Relaxed structures: Fm-3m Li2Se(110) on Ibam SiSe2(010)

3 cells of Li2Se(110) on 2 of SiSe2(010), with [001] along [001]; the film is strained by −1.7% and −4.9% in the plane and +1.4% along its normal. The learned potential PET-MAD placed the film on the substrate, for up to three pairs of terminations. DFT then relaxed up to 6 Å on each side of the interface, with the rest of the substrate held and the rest of the film rigid, and the same atoms of each slab alone.

The interface (54 Li, 59 Se and 16 Si atoms), relaxed in r2SCAN+rVV10:
129
Lattice="5.8508 0 0 0 12.0155 0 0 0 50.4" pbc="T T F"
Se 2.925 1.771 6.716
Se 5.848 4.267 6.726
Se 2.925 7.778 6.716
Se 5.848 10.275 6.726
Si 1.46 3.014 7.943
Si 4.387 3.014 7.946
Si 1.46 9.021 7.943
Si 4.387 9.022 7.946
Se 0 1.739 9.147
Se 0 7.747 9.147
Se 2.922 4.278 9.155
Se 2.922 10.286 9.155
Se 2.925 1.283 11.61
Se 0 4.725 11.61
Se 2.925 7.29 11.61
Se 0 10.733 11.61
Si 1.463 0 12.806
Si 4.388 0 12.806
Si 1.463 6.008 12.806
Si 4.388 6.008 12.806
Se 0 1.283 14.002
Se 2.925 4.725 14.002
Se 0 7.29 14.002
Se 2.925 10.733 14.002
Se 2.925 1.721 16.43
Se 0 4.287 16.43
Se 2.925 7.729 16.43
Se 0 10.294 16.43
Si 1.463 3.004 17.627
Si 4.388 3.004 17.627
Si 1.463 9.012 17.627
Si 4.388 9.012 17.627
Se 0 1.721 18.823
Se 2.925 4.287 18.823
Se 0 7.729 18.823
Se 2.925 10.294 18.823
Se 0.205 4.803 21.226
Se 3.196 7.344 21.215
Se 2.061 0.676 21.441
Si 1.692 6.09 22.387
Si 4.631 6.086 22.481
Se 4.957 10.586 22.745
Si 0.552 0.297 23.103
Si 3.54 0.312 23.128
Se 4.984 2.048 23.31
Se 0.283 7.305 23.687
Se 3.111 4.929 23.757
Se 2.034 0.046 24.874
Se 4.922 0.058 26.733
Li 0.494 2.046 26.699
Li 3.557 2.075 26.728
Se 4.977 4.065 26.66
Li 3.515 6.034 26.665
Li 0.409 6.133 26.683
Se 4.809 8.105 26.715
Li 3.467 10.115 26.735
Li 0.409 10.057 26.76
Se 1.973 6.076 28.73
Li 0.484 0.08 28.826
Li 3.488 0.061 28.824
Se 2.007 2.074 28.762
Li 0.493 4.071 28.777
Li 3.522 4.086 28.77
Li 0.436 8.072 28.797
Li 3.453 8.08 28.809
Se 1.956 10.083 28.784
Li 0.559 2.078 30.926
Li 3.419 2.079 30.928
Se 4.912 4.076 30.937
Li 0.552 6.075 30.917
Li 3.407 6.07 30.917
Li 0.54 10.076 30.936
Li 3.408 10.079 30.934
Se 4.907 0.071 30.955
Se 4.898 8.074 30.951
Li 0.488 0.069 33.072
Li 3.472 0.068 33.072
Se 1.981 2.071 33.072
Li 0.488 4.074 33.072
Li 3.472 4.074 33.072
Se 1.981 6.076 33.072
Li 0.488 8.079 33.072
Li 3.472 8.079 33.072
Se 1.981 10.081 33.072
Se 4.906 0.068 35.206
Li 0.547 2.071 35.206
Li 3.413 2.071 35.207
Se 4.906 4.074 35.206
Li 0.547 6.076 35.206
Li 3.413 6.076 35.207
Se 4.906 8.079 35.206
Li 0.547 10.081 35.206
Li 3.413 10.082 35.207
Li 0.488 0.069 37.341
Li 3.472 0.068 37.341
Se 1.981 2.071 37.34
Li 0.488 4.074 37.341
Li 3.472 4.074 37.341
Se 1.981 6.076 37.34
Li 0.488 8.079 37.341
Li 3.472 8.079 37.341
Se 1.981 10.081 37.34
Se 4.904 0.068 39.444
Se 4.904 4.073 39.444
Se 4.904 8.078 39.444
Li 0.545 2.072 39.464
Li 3.414 2.07 39.463
Li 0.545 6.077 39.464
Li 3.414 6.076 39.463
Li 0.545 10.083 39.464
Li 3.414 10.081 39.463
Li 0.452 0.068 41.589
Li 3.491 0.067 41.584
Se 1.977 2.07 41.623
Li 0.452 4.073 41.589
Li 3.491 4.072 41.584
Se 1.977 6.075 41.623
Li 0.452 8.078 41.589
Li 3.491 8.077 41.584
Se 1.977 10.08 41.623
Li 0.393 2.07 43.611
Li 3.556 2.071 43.61
Li 0.393 6.075 43.611
Li 3.556 6.076 43.61
Li 0.393 10.08 43.611
Li 3.556 10.082 43.61
Se 4.899 0.065 43.718
Se 4.899 4.07 43.718
Se 4.899 8.075 43.718

The strained slab of Fm-3m Li2Se(110) alone (54 Li and 27 Se atoms), relaxed in r2SCAN+rVV10:
81
Lattice="5.8508 0 0 0 12.0155 0 0 0 30.24" pbc="T T F"
Se 4.913 0.062 6.61
Se 4.913 4.067 6.612
Se 4.913 8.072 6.61
Li 0.411 2.069 6.719
Li 3.567 2.066 6.724
Li 0.409 6.072 6.723
Li 3.566 6.072 6.72
Li 0.408 10.076 6.724
Li 3.564 10.077 6.718
Li 0.472 0.063 8.737
Li 3.504 0.06 8.739
Se 1.99 2.065 8.707
Li 0.471 4.067 8.739
Li 3.504 4.067 8.742
Se 1.99 6.069 8.706
Li 0.472 8.072 8.738
Li 3.505 8.072 8.739
Se 1.989 10.074 8.705
Se 4.916 0.062 10.881
Li 0.557 2.063 10.864
Li 3.419 2.065 10.86
Se 4.917 4.067 10.882
Li 0.557 6.069 10.865
Li 3.423 6.072 10.863
Se 4.917 8.073 10.881
Li 0.557 10.076 10.864
Li 3.421 10.078 10.863
Li 0.499 0.063 12.985
Li 3.483 0.063 12.985
Se 1.992 2.065 12.984
Li 0.499 4.068 12.985
Li 3.483 4.068 12.985
Se 1.992 6.07 12.984
Li 0.499 8.073 12.985
Li 3.483 8.073 12.985
Se 1.992 10.076 12.984
Se 4.917 0.063 15.118
Li 0.558 2.065 15.119
Li 3.424 2.066 15.119
Se 4.917 4.068 15.118
Li 0.558 6.071 15.119
Li 3.424 6.071 15.119
Se 4.917 8.073 15.118
Li 0.558 10.076 15.119
Li 3.424 10.076 15.119
Li 0.499 0.063 17.253
Li 3.483 0.063 17.253
Se 1.992 2.065 17.252
Li 0.499 4.068 17.253
Li 3.483 4.068 17.253
Se 1.992 6.07 17.252
Li 0.499 8.073 17.253
Li 3.483 8.073 17.253
Se 1.992 10.076 17.252
Se 4.915 0.062 19.356
Li 0.556 2.067 19.376
Li 3.425 2.065 19.376
Se 4.915 4.068 19.356
Li 0.556 6.072 19.376
Li 3.425 6.07 19.376
Se 4.915 8.073 19.356
Li 0.556 10.077 19.376
Li 3.425 10.075 19.376
Li 0.463 0.062 21.502
Li 3.502 0.061 21.496
Se 1.988 2.064 21.535
Li 0.463 4.067 21.502
Li 3.502 4.066 21.496
Se 1.988 6.069 21.535
Li 0.463 8.072 21.502
Li 3.502 8.072 21.496
Se 1.988 10.075 21.535
Li 0.404 2.064 23.523
Li 3.567 2.066 23.523
Li 0.404 6.069 23.523
Li 3.567 6.071 23.523
Li 0.404 10.074 23.523
Li 3.567 10.076 23.523
Se 4.91 0.059 23.631
Se 4.91 4.064 23.631
Se 4.91 8.07 23.631
